Relaxed surfaces of O5FCs8SeN9 (P1)

Miller indices refer to the conventional cell with roughly a = 8.2 Å, b = 8.2 Å, c = 9.0 Å, alpha = 99.7°, beta = 110.1°, gamma = 84.1°. A slab's termination, or an adsorbate's site, needn't be the most stable one. Unless it was free, the lattice is the bulk crystal's, which may come from another functional.

A (010) slab (16 Cs, 2 F, 18 N, 10 O and 2 Se atoms), relaxed in r2SCAN+rVV10 with the first 22 atoms held:
48
Lattice="8.2586 0 0 3.0563 8.397 0 0 0 32.3581" pbc="T T F"
N 8.668 3.896 13.513
Cs 5.515 4.77 13.645
N 3.536 7.987 13.627
F 5.405 1.732 13.922
N 9.713 4.182 13.972
N 2.5 4.468 14.437
Cs 8.646 7.272 14.393
N 4.419 7.938 14.408
N 5.306 7.91 15.186
Cs 8.029 1.912 16.055
Cs 3.956 2.124 16.303
N 6.495 4.545 16.679
O 8.34 7.592 17.482
Cs 2.171 5.239 17.569
N 5.927 4.767 17.684
O 1.789 2.56 17.959
O 5.849 1.614 18.487
Cs 4.942 8.194 18.595
N 5.356 4.978 18.696
Se 5.751 0.002 18.841
O 10.277 7.874 19.367
Cs 8.031 3.087 19.794
Cs 3.046 0.934 8.128
N 3.861 4.015 8.652
Cs 8.997 4.056 9.24
O 6.959 6.398 9.518
N 4.345 3.893 9.718
O 1.211 1.396 9.976
O 4.79 0.372 10.402
Cs 3.862 6.992 10.448
N 4.817 3.798 10.795
Se 7.651 7.177 10.79
O 9.121 6.535 11.188
Cs 7.122 1.676 11.571
O 6.652 7.085 12.115
Cs 2.838 1.722 12.278
O 7.693 8.21 20.058
Cs 3.779 2.84 20.413
Cs 6.238 5.978 21.613
N 9.243 5.227 21.966
N 2.139 5.481 22.021
N 1.405 1.144 22.084
N 3.275 5.755 22.084
Cs 6.543 0.162 22.347
F 6.459 3.066 22.369
N 2.401 0.782 22.618
N 3.394 0.433 23.135
Cs 8.524 3.209 24.065

A (010) slab (16 Cs, 2 F, 18 N, 10 O and 2 Se atoms), relaxed in r2SCAN+rVV10 with the first 21 atoms held:
48
Lattice="8.2586 0 0 3.0563 8.397 0 0 0 31.7373" pbc="T T F"
Cs 2.864 1.588 12.556
N 8.668 3.896 13.762
Cs 5.515 4.77 13.894
N 3.536 7.987 13.876
F 5.405 1.732 14.171
N 9.713 4.182 14.221
Cs 8.646 7.272 14.642
N 2.5 4.468 14.685
N 4.419 7.938 14.657
N 5.306 7.91 15.434
Cs 8.029 1.912 16.303
Cs 3.956 2.124 16.552
N 6.495 4.545 16.927
O 8.34 7.592 17.73
Cs 2.171 5.239 17.818
N 5.927 4.767 17.932
O 1.789 2.56 18.208
O 5.849 1.614 18.735
Cs 4.942 8.194 18.843
N 5.356 4.978 18.945
Se 5.751 0.002 19.09
Cs 7.031 0.419 8.346
Cs 3.041 1.048 8.313
N 5.95 3.144 9.29
O 7.155 6.581 9.504
Cs 8.987 3.972 9.716
O 0.872 1.067 9.806
N 4.926 3.413 9.796
N 3.888 3.67 10.299
O 4.816 0.517 10.6
Se 7.793 7.279 10.85
Cs 4.05 6.821 10.875
O 9.329 6.743 11.126
Cs 7.212 1.602 12.058
O 6.827 6.988 12.161
O 10.324 7.922 19.512
Cs 8.132 2.81 20.28
O 7.712 8.186 20.294
Cs 3.831 2.853 20.935
N 9.527 5.352 21.132
N 2.363 5.695 21.41
N 3.453 6.032 21.685
N 1.595 0.818 21.974
Cs 6.477 5.815 22.072
F 6.239 2.947 22.314
N 2.524 0.562 22.661
Cs 6.69 0.197 22.776
N 3.468 0.321 23.316

A (100) slab (16 Cs, 2 F, 18 N, 10 O and 2 Se atoms), relaxed in r2SCAN+rVV10 with the first 22 atoms held:
48
Lattice="8.2587 0 0 -1.6117 8.7893 0 0 0 31.7902" pbc="T T F"
Cs 3.32 8.074 12.725
N -0.928 8.67 12.912
O 2.106 5.327 13.266
F 4.728 2.189 13.645
N 6.371 8.508 13.57
O 0.983 2.975 13.876
O -0.435 5.222 14.222
Se 1.074 4.565 14.317
Cs 4.774 4.862 14.772
Cs 2.727 1.129 15.356
O 1.669 4.665 15.849
Cs 7.132 1.545 15.941
N 3.396 7.827 15.989
N 4.003 7.301 16.85
Cs -0.484 6.735 16.983
O 1.061 0.625 17.52
N 4.469 3.029 17.52
N 4.615 6.777 17.71
N 5.324 2.925 18.327
Cs 1.273 3.271 18.522
Cs 3.735 0.156 19.142
N 6.179 2.8 19.131
Cs 6.446 4.125 8.433
Cs 0.572 0.843 9.079
N 5.483 1.383 9.441
N 4.601 0.6 9.484
N 2.101 8.623 9.553
O 0.285 3.442 9.797
N 5.814 7.038 10.115
Cs 0.607 6.058 10.738
N 5.414 6.16 10.789
Cs 2.885 2.882 11.358
N 5.02 5.265 11.451
Cs 7.018 2.641 12.013
N 1.651 0.063 12.262
Cs 6.382 8.723 19.907
N 0.673 6.289 20.061
Cs 4.12 5.408 20.436
N -0.235 5.922 20.732
O 3.228 2.567 20.768
N 7.127 5.598 21.413
F 3.779 8.188 21.402
O 0.759 2.112 21.722
Se 2.284 2.588 22.146
Cs 5.988 2.213 22.27
O 2.309 4.135 22.714
Cs 1.658 7.257 23.01
O 2.951 1.518 23.204

A (11-1) slab (16 Cs, 2 F, 18 N, 10 O and 2 Se atoms), relaxed in r2SCAN+rVV10 with the first 15 atoms held:
48
Lattice="9.8779 0 0 -4.924 9.8584 0 0 0 27.6062" pbc="T T F"
Cs 8.854 1.802 12.289
Cs 1.196 6.69 12.483
N 2.472 1.948 12.576
F 6.328 2.955 13.13
Cs -2.714 5.667 13.112
O -1.204 7.993 13.252
Cs 5.232 0.414 13.639
O 3.497 9.067 13.968
Cs 3.803 4.146 14.366
N 0.027 4.167 14.365
Cs -3.28 9.3 14.459
O 2.626 6.825 15.23
N 0.533 3.936 15.406
Se 3.057 8.415 15.417
O 1.738 9.236 15.982
O -0.644 4.763 8.111
Cs 9.26 0.307 8.785
Cs 2.101 4.942 9.016
N 1.827 7.973 9.293
Se -1.397 4.418 9.525
O 8.043 2.813 9.555
O 7.133 5.329 9.779
N 1.633 8.923 9.958
N 1.976 1.677 10.283
Cs 5.248 3.018 10.546
N 6.373 0.023 10.623
Cs -1.706 8.29 10.556
O -0.337 4.683 10.78
N 5.022 8.069 10.958
N 4.594 6.996 11.169
N 2.223 1.812 11.432
N 4.17 5.916 11.388
N 6.269 5.642 16.034
Cs 7.574 2.514 16.191
Cs -0.425 7.112 16.303
N 1.034 3.713 16.449
O 4.29 8.514 16.5
N 3.586 0.466 16.655
N 4.025 1.539 16.87
N 4.477 2.606 17.088
N 6.457 6.03 17.135
Cs 3.379 5.658 17.983
N 6.645 6.414 18.23
Cs 0.7 0.542 18.365
O 8.365 1.902 18.664
F 1.021 6.79 18.741
Cs 6.376 0.035 18.927
Cs -0.874 4.422 19.386

A (-111) slab (24 Cs, 3 F, 27 N, 15 O and 3 Se atoms), relaxed in r2SCAN+rVV10 with the first 39 atoms held:
72
Lattice="9.8779 0 0 -3.745 11.7075 0 0 0 32.5149" pbc="T T F"
Cs 2.092 6.611 12.486
N 0.403 3.011 12.628
Cs 3.419 1.328 12.721
N -1.283 10.045 13.055
N -0.976 8.977 13.445
Cs 7.329 2.114 13.63
N 0.883 3.442 13.617
Cs 5.714 8.166 13.64
N -0.668 7.907 13.83
O 5.014 11.132 14.205
Cs 1.972 10.252 14.528
N 1.37 3.876 14.595
F 3.187 7.522 14.913
O 4.929 1.564 15.04
Cs 4.416 4.367 14.987
Se 5.445 11.203 15.805
O -3.213 10.138 16.099
O -0.248 1.031 16.215
N 7.762 4.361 16.199
N 7.27 5.433 16.247
Cs 0.663 6.492 16.287
N 6.764 6.497 16.308
Cs 2.853 0.583 16.524
O 4.126 10.777 16.706
Cs 6.441 1.549 17.352
N 1.007 9.657 17.493
Cs 4.023 7.975 17.586
N 3.066 4.984 17.92
N 3.374 3.916 18.31
Cs 0.185 3.105 18.505
Cs -1.945 8.76 18.495
N 1.487 10.089 18.482
N 3.681 2.845 18.695
O -0.515 6.07 19.07
Cs 6.321 5.191 19.393
N 1.975 10.522 19.46
F 7.537 2.46 19.778
O 5.533 8.21 19.905
Cs 5.021 11.013 19.853
N 8.458 3.501 8.316
N 8.561 2.393 8.696
Cs 3.294 7.323 8.9
Cs 5.493 1.65 9.036
N 8.662 1.281 9.087
O 4.449 4.498 9.407
Cs 1.587 3.402 9.602
F 2.823 0.797 9.888
O 0.941 7.037 10.011
Cs 0.054 9.575 10.146
Cs -1.38 5.701 10.594
Se 4.892 4.621 10.994
O 6.142 3.593 11.304
O 5.301 6.18 11.346
N 3.731 9.492 11.35
N 3.077 10.47 11.411
Cs -3.612 11.666 11.426
N 2.414 11.444 11.487
O 3.601 4.172 11.923
N -1.634 11.695 19.724
N 1.62 0.577 20.62
Se -0.183 6.186 20.688
O 0.292 7.717 21.041
Cs 4.805 1.389 21.062
O 0.943 5.047 21.073
Cs 3.307 7.105 21.322
N 1.103 1.157 21.506
O -1.579 5.846 21.514
Cs 7.131 8.43 22.216
Cs 8.688 3.114 22.385
N 5.608 3.988 22.42
N 5.538 5.053 22.93
N 5.461 6.115 23.422

A (1-11) slab (24 Cs, 3 F, 27 N, 15 O and 3 Se atoms), relaxed in r2SCAN+rVV10 with the first 26 atoms held:
72
Lattice="11.0197 0 0 -3.3572 11.8246 0 0 0 29.2988" pbc="T T F"
Cs 2.437 10.573 12.508
Cs 6.649 11.424 12.473
Cs 4.649 4.074 12.732
O 8.768 2.405 12.915
O 6.215 1.611 13.032
Cs 0.672 3.28 12.957
Cs -1.067 9.02 13.314
Se 7.538 1.99 13.946
N 5.003 8.971 13.983
N 5.436 7.88 14.104
N 5.852 6.781 14.215
Cs 2.268 7.041 14.455
N -0.694 5.917 14.622
O 7.976 0.674 14.832
O 1.03 9.929 14.814
O 7.152 3.261 14.923
F 2.865 4.122 14.907
Cs 3.802 0.876 15.129
N 0.52 0.982 15.285
N -2.89 11.637 15.41
N -2.939 10.466 15.532
N -1.415 5.987 15.555
N 8.896 6.061 16.49
Cs 3.268 10.349 16.506
Cs 0.813 3.723 16.826
Cs 5.025 4.574 16.791
N 9.712 2.732 8.042
O -2.411 8.627 8.283
Cs 8.061 5.483 8.375
Cs 6.923 11.235 8.377
Cs 2.053 10.115 8.792
N 10.241 2.456 9.061
Cs 3.746 3.985 9.098
Se -1.909 8.733 9.853
F 4.611 10.871 9.867
N 4.333 0.946 10.05
O -0.406 9.367 9.997
N -0.284 2.126 10.079
O 6.025 4.859 10.115
Cs 7.284 2.066 10.228
O -1.985 7.24 10.558
N 2.552 7.765 10.694
O 8.031 9.706 10.658
Cs 5.661 7.658 10.845
N 3.638 1.044 11.004
N 2.313 6.65 10.987
N 2.093 5.534 11.292
N 2.963 1.153 11.957
Cs 8.134 5.348 12.636
O 3.836 7.368 17.141
Cs -0.46 9.022 17.073
O 1.257 6.625 17.199
N 3.286 2.142 18.041
Se 2.557 7.034 18.144
N 3.732 1.061 18.178
Cs 6.798 8.228 18.233
N 0.798 11.789 18.256
Cs 0.53 0.308 18.768
Cs 8.206 2.314 18.872
O 2.147 8.381 18.993
N 5.377 10.893 19.019
O 2.922 5.761 19.108
O -0.211 3.078 19.348
N 6.927 5.376 19.458
Cs -0.94 5.738 19.549
F -1.775 9.474 19.557
N 4.488 11.07 19.786
N 6.174 4.557 19.873
N 5.452 3.712 20.24
N 3.61 11.285 20.527
Cs 2.228 3.463 20.678
Cs 0.772 10.07 20.793

A (101) slab (24 Cs, 3 F, 27 N, 15 O and 3 Se atoms), relaxed in r2SCAN+rVV10 with the first 31 atoms held:
72
Lattice="8.2587 0 0 -2.5005 13.8666 0 0 0 30.9369" pbc="T T F"
Cs -1.393 8.891 12.657
F 2.95 4.141 12.921
N 3.513 8.16 12.898
N 3.23 0.218 13.103
Cs 5.109 12.624 13.316
N 1.337 13.168 13.523
O -0.795 4.664 13.552
Cs 0.95 2.306 13.747
N 1.949 12.252 13.943
O 0.328 6.955 14.361
Cs 5.355 2.324 14.465
Se -0.703 5.736 14.807
O 6.046 6.334 15.094
O 7.542 0.679 15.26
Cs 2.996 5.728 15.35
Cs 1.542 9.536 15.448
N -1.74 10.437 15.487
N 5.554 9.925 15.936
O -0.109 4.963 16.133
Cs -0.543 13.25 16.342
N 4.593 9.423 16.391
N 2.692 2.672 16.604
Cs 3.581 12.778 16.8
N 3.547 2.134 17.214
Cs 7.755 2.312 17.57
N 4.401 1.582 17.811
F 1.338 11.429 17.834
N 1.618 7.506 18.016
Cs 5.997 6.045 18.229
N 2.225 6.589 18.436
O 5.852 11.952 18.465
Cs 6.931 5.291 8.387
O -1.749 11.226 8.383
N 2.189 6.617 8.466
N 2.96 5.761 8.718
Cs 0.226 9.035 8.947
N 3.726 4.908 8.993
Cs 4.57 8.919 9.451
O -1.058 13.541 9.676
Se -1.812 12.082 9.788
O 6.704 7.326 10.098
O 4.865 12.21 10.262
Cs 2.787 2.223 10.494
N -0.322 3.232 10.592
Cs 1.89 12.387 10.585
N 6.964 2.649 10.922
O -0.996 11.2 10.944
N 5.987 2.088 11.262
Cs 1.098 5.959 11.525
N 1.91 9.317 11.612
Cs 5.214 5.481 11.84
N 2.717 8.747 12.259
Cs -0.637 9.618 18.728
N 2.858 5.687 18.845
O 1.267 0.38 19.185
Cs 3.8 9.522 19.41
Se -2.301 13.075 19.681
O 4.459 13.71 19.89
Cs 1.489 13.107 20.232
N -0.681 4.129 20.252
O 6.009 7.978 20.352
Cs 2.296 3.04 20.468
N 6.474 3.757 20.464
N 5.367 3.419 20.647
O -1.698 12.337 21.02
Cs 0.52 6.831 21.211
N 1.185 10.08 21.574
N 2.131 9.597 22.097
Cs 4.672 6.168 22.16
F 2.214 5.043 22.303
Cs 6.277 9.822 22.436
N 3.081 9.096 22.574

A (01-1) slab (16 Cs, 2 F, 18 N, 10 O and 2 Se atoms), relaxed in r2SCAN+rVV10 with the first 21 atoms held:
48
Lattice="8.2586 0 0 2.1675 10.8045 0 0 0 28.5449" pbc="T T F"
Cs 2.555 6.1 12.215
N 5.703 7.148 12.246
N 8.095 1.975 12.507
Cs 4.107 10.085 12.639
N 6.586 6.529 12.725
Cs 4.339 2.373 12.786
Cs 8.088 9.458 12.875
N 7.474 5.927 13.217
N 7.523 1.354 13.334
F 2.37 8.341 14.05
O 2.249 3.993 14.495
N 5.633 10.077 15.405
Cs 4.994 6.858 15.593
Cs 7.109 3.554 15.682
Cs 9.18 6.812 15.916
N 6.679 9.922 15.922
O 4.186 2.763 15.952
Se 2.717 3.505 15.999
Cs 2.48 10.555 16.148
N 7.724 9.762 16.444
O 1.591 2.476 16.651
O 9.157 9.376 8.315
Cs 1.845 1.104 9.303
Cs 6.018 1.334 9.438
N 2.578 4.182 9.444
Cs 6.113 8.604 9.42
O 3.166 8.307 9.463
Se 9.907 8.89 9.691
N 3.707 4.229 9.763
N 4.835 4.281 10.111
Cs 7.839 5.044 10.088
O 8.962 7.744 10.446
O 10.025 10.201 10.706
O 3.977 0.27 10.755
N 8.665 2.567 11.663
O 2.842 4.849 16.946
O 6.932 5.908 17.241
N 4.113 8.534 18.23
N 6.759 2.095 18.443
Cs 3.64 0.839 18.5
N 3.171 7.913 18.592
N 6.877 0.976 18.817
N 2.241 7.283 18.936
Cs 7.364 7.995 19.046
Cs 4.934 4.848 19.094
Cs 9.016 4.26 19.177
N 9.142 10.666 19.168
F 3.053 3 19.902

A (001) slab (32 Cs, 4 F, 36 N, 20 O and 4 Se atoms), relaxed in r2SCAN+rVV10 with the first 48 atoms held:
96
Lattice="0.8888 8.2108 0 -16.5171 0 0 0 0 32.9745" pbc="T T F"
Cs -9.745 1.712 13.879
Cs -1.486 1.712 13.879
Cs -13.088 5.661 14.019
Cs -4.83 5.661 14.019
N -12.76 2.448 14.299
N -4.502 2.448 14.299
N -9.904 6.735 14.45
N -1.645 6.735 14.45
N -13.805 1.945 14.51
N -5.547 1.945 14.51
N -9.333 5.702 14.503
N -1.074 5.702 14.503
N -8.765 4.675 14.568
N -0.507 4.675 14.568
N -14.851 1.447 14.722
N -6.592 1.447 14.722
Cs -15.488 7.53 16.487
Cs -7.229 7.53 16.487
O -13.471 5.635 16.726
O -5.212 5.635 16.726
Cs -11.507 8.112 16.817
Cs -3.248 8.112 16.817
F -9.855 1.519 16.924
F -1.597 1.519 16.924
Cs -11.304 3.932 16.902
Cs -3.045 3.932 16.902
Cs -15.49 3.654 17.073
Cs -7.231 3.654 17.073
O -9.411 6.011 17.742
O -1.153 6.011 17.742
N -14.78 0.898 18.995
N -6.522 0.898 18.995
N -13.897 1.663 19.163
N -5.639 1.663 19.163
N -13.01 2.426 19.31
N -4.751 2.426 19.31
Se -9.509 6.114 19.389
Se -1.25 6.114 19.389
Cs -13.375 5.839 19.554
Cs -5.116 5.839 19.554
Cs -9.67 1.546 19.819
Cs -1.411 1.546 19.819
O -10.634 7.273 19.761
O -2.376 7.273 19.761
O -9.976 4.647 19.977
O -1.718 4.647 19.977
O -8.04 6.553 19.988
O 0.219 6.553 19.988
Cs -0.299 6.096 7.556
Cs -5.28 0.799 8.206
O -2.187 7.548 8.427
Cs -8.525 5.025 8.506
Cs -12.754 6.552 8.463
Cs -9.755 1.069 8.665
Cs -1.224 1.462 8.729
O -10.256 7.112 8.698
F -6.199 3.386 8.831
Cs -3.955 5.154 9.061
F -1.195 4.193 9.237
O -6.59 7.227 9.294
O -15.384 7.154 10.04
N -12.476 4.262 10.758
N -11.399 3.802 10.883
Se -6.546 7.313 10.948
N -3.401 2.262 10.952
N -10.305 3.371 11.011
Cs -1.963 7.317 11.241
O -8.468 0.3 11.44
O -16.278 1.241 11.397
Cs -15.825 4.196 11.387
Cs -10.354 6.853 11.392
O -5.005 7.679 11.409
Se -14.83 7.896 11.425
Cs -6.632 2.833 11.531
N -3.077 3.253 11.502
O -13.192 7.818 11.459
O -7.018 5.867 11.586
N -2.758 4.244 12.054
O -15.489 7.106 12.719
Cs -4.607 0.467 21.958
Cs -7.744 4.067 22.075
Cs -14.01 1.959 22.34
N -7.731 0.902 22.421
N -6.622 7.965 22.582
N -6.364 6.827 22.739
N -10.975 2.345 22.817
N -13.88 4.965 22.848
Cs -0.326 5.538 22.823
N -13.427 6.051 22.896
N -12.99 7.142 22.918
Cs -9.919 7.422 22.876
N -0.593 2.426 22.986
N -1.831 0.429 23.132
N -1.208 1.428 23.076
N -10.647 3.403 23.222
N -10.289 4.451 23.614

A (011) slab (16 Cs, 2 F, 18 N, 10 O and 2 Se atoms), relaxed in r2SCAN+rVV10 with the first 21 atoms held:
48
Lattice="8.2586 0 0 3.9451 12.6141 0 0 0 27.7031" pbc="T T F"
Cs 4.086 1.366 11.815
O 5.849 12.011 11.761
N 5.611 4.131 11.886
N 6.657 4.645 12.053
N 7.702 5.162 12.225
Cs 8.067 1.588 12.447
O 5.284 9.513 12.547
Cs 10.144 10.689 13.012
Se 5.751 11.006 13.069
F 2.348 2.737 13.591
O 7.22 10.942 13.81
N 3.438 6.663 13.892
Cs 7.374 7.767 14.128
O 4.626 11.634 14.112
N 2.871 7.48 14.519
N 5.682 0.906 14.743
Cs 4.973 4.246 15.108
Cs 9.159 4.568 15.162
N 10.558 8.292 15.158
N 6.565 1.372 15.372
Cs 2.534 0.852 15.789
N 3.176 1.267 8.72
F 6.183 9.308 8.715
Cs 6.422 1.996 8.961
N 2.247 1.823 9.181
Cs 8.314 10.87 9.441
Cs 4.197 11.143 9.453
N 1.327 2.38 9.671
N 2.671 8.207 10.162
Cs 5.753 7.451 10.518
O 6.367 0.021 10.68
N 9.915 8.179 10.759
N 8.899 8.161 11.361
Cs 2.406 4.971 11.463
N 7.461 1.831 15.988
O 7.053 5.996 16.487
Cs 11.435 11.095 16.621
O 2.877 5.605 16.998
N 7.293 10.503 17.133
N 8.451 10.698 17.088
N 6.13 10.313 17.177
O 2.191 3.109 17.628
Cs 5.076 7.352 17.657
Cs 8.967 7.55 17.836
Se 2.825 4.501 18.252
Cs 7.313 3.875 18.508
O 4.372 4.291 18.761
O 1.819 5.112 19.399

A (10-1) slab (16 Cs, 2 F, 18 N, 10 O and 2 Se atoms), relaxed in r2SCAN+rVV10 with the first 21 atoms held:
48
Lattice="8.2587 0 0 -0.723 9.8514 0 0 0 29.7339" pbc="T T F"
O 4.441 2.959 12.402
O 1.9 3.645 13.074
N 6.338 6.997 13.06
Cs 4.458 9.814 13.182
Cs 1.851 6.752 13.588
Cs 1.047 0.386 13.685
Se 3.409 3.315 13.65
Cs 7.109 3.856 13.697
N 6.95 7.35 14.004
O 4.003 4.582 14.517
O 3.318 1.987 14.629
F 7.062 1.32 15.105
N 3.261 8.759 15.925
N 2.296 9.17 16.469
N 6.804 4.887 16.836
Cs 6.543 8.655 16.822
Cs 5.062 2.011 16.995
Cs 1.208 2.729 17.028
N 1.335 9.588 17.002
Cs 3.608 5.825 17.264
N 7.659 5.458 17.416
F 5.939 6.801 8.764
Cs 3.554 7.859 9.678
N 5.664 0.955 9.905
Cs 5.664 4.385 9.911
N 2.377 4.936 10.123
Cs -0.478 8.177 10.231
Cs 2.512 1.67 10.436
N 6.611 1.206 10.553
N 1.318 5.088 10.61
N 0.26 5.249 11.108
N 7.556 1.451 11.221
O 1.976 8.962 11.857
N 5.689 6.677 12.138
N 0.267 5.991 18.019
N 7.352 1.26 19.027
O 3.616 3.464 19.046
O 5.561 7.132 19.265
N 8.099 1.536 19.899
Cs 6.089 4.231 20.011
O 3.04 7.819 19.98
Cs -0.026 8.344 20.184
Cs 3.742 1.067 20.48
Se 4.576 7.536 20.551
Cs 2.008 4.784 20.676
N 0.595 1.803 20.761
O 5.199 8.88 21.253
O 4.535 6.246 21.571
